Crystal record: Ag3TeF (R3)

This crystal was modelled from Ag3SF (R3; itself a constructed crystal) by replacing S by Te.

How was it computed?
Structure relaxed by r2SCAN in our DFT code. Also run on that structure: the hybrid HSE06 (our DFT code). Relaxed separately: PBEsol (our DFT code).

Computing times, on virtual CPUs of a shared AMD EPYC server
Method | k-points | One run
r2SCAN (our DFT code) | 6×6×6 | 43 s on 1 CPU
PBEsol (our DFT code) | 6×6×6 | 22 s on 1 CPU
r2SCAN+D3(BJ) (our DFT code) | 6×6×6 | 20 s on 1 CPU
HSE06 (our DFT code) | 3×3×3 | 26 s on 1 CPU
DD-r2SCANH (VASP) | 3×3×3 | not given
One run is the wall time to compute the 5-atom cell from scratch, at fixed geometry with those k-points, plus any analysis of its bands, orbitals and charges, which differs between methods. One run of DD-r2SCANH (VASP) leaves out the run for its permittivity.

Spin-orbit coupling is left out of the properties listed below, though the crystal holds Te.

Where are the atoms?
The crystal is trigonal (R3). Its primitive cell in JSON:
{"lattice_angstrom": [[3.2797, 1.8935, 2.8831], [-3.2797, 1.8935, 2.8831], [0.0, -3.787, 2.8831]], "species": ["F", "Te", "Ag", "Ag", "Ag"], "fractional": [[0.6625, 0.6625, 0.6625], [0.2483, 0.2483, 0.2483], [0.944, 0.2677, 0.7633], [0.7633, 0.944, 0.2677], [0.2677, 0.7633, 0.944]]}

What does the calculation predict?
Method | Band gap (eV) | Formation energy (eV/atom) | Volume per atom (Å³) | Bulk modulus (GPa)
r2SCAN | 0.69 | −0.521 | 21.49 | n/a
HSE06 | 1.17 | n/a | n/a | n/a
PBEsol | 0.50 | −0.376 | 20.63 | 43

In r2SCAN the gap is indirect; the valence edge is mainly Te p and Ag d. Local-orbital PBEsol+D3 in the program SIESTA disagrees on the band gap, giving 0.00 eV. The machine-learned potential SevenNet-0 disagrees on the bulk modulus, giving 18 GPa.

What is known of its stability?
At 0 K, r2SCAN finds no imaginary vibration at the zone centre, though local-orbital PBEsol+D3 in the program SIESTA finds almost no stiffness against one strain.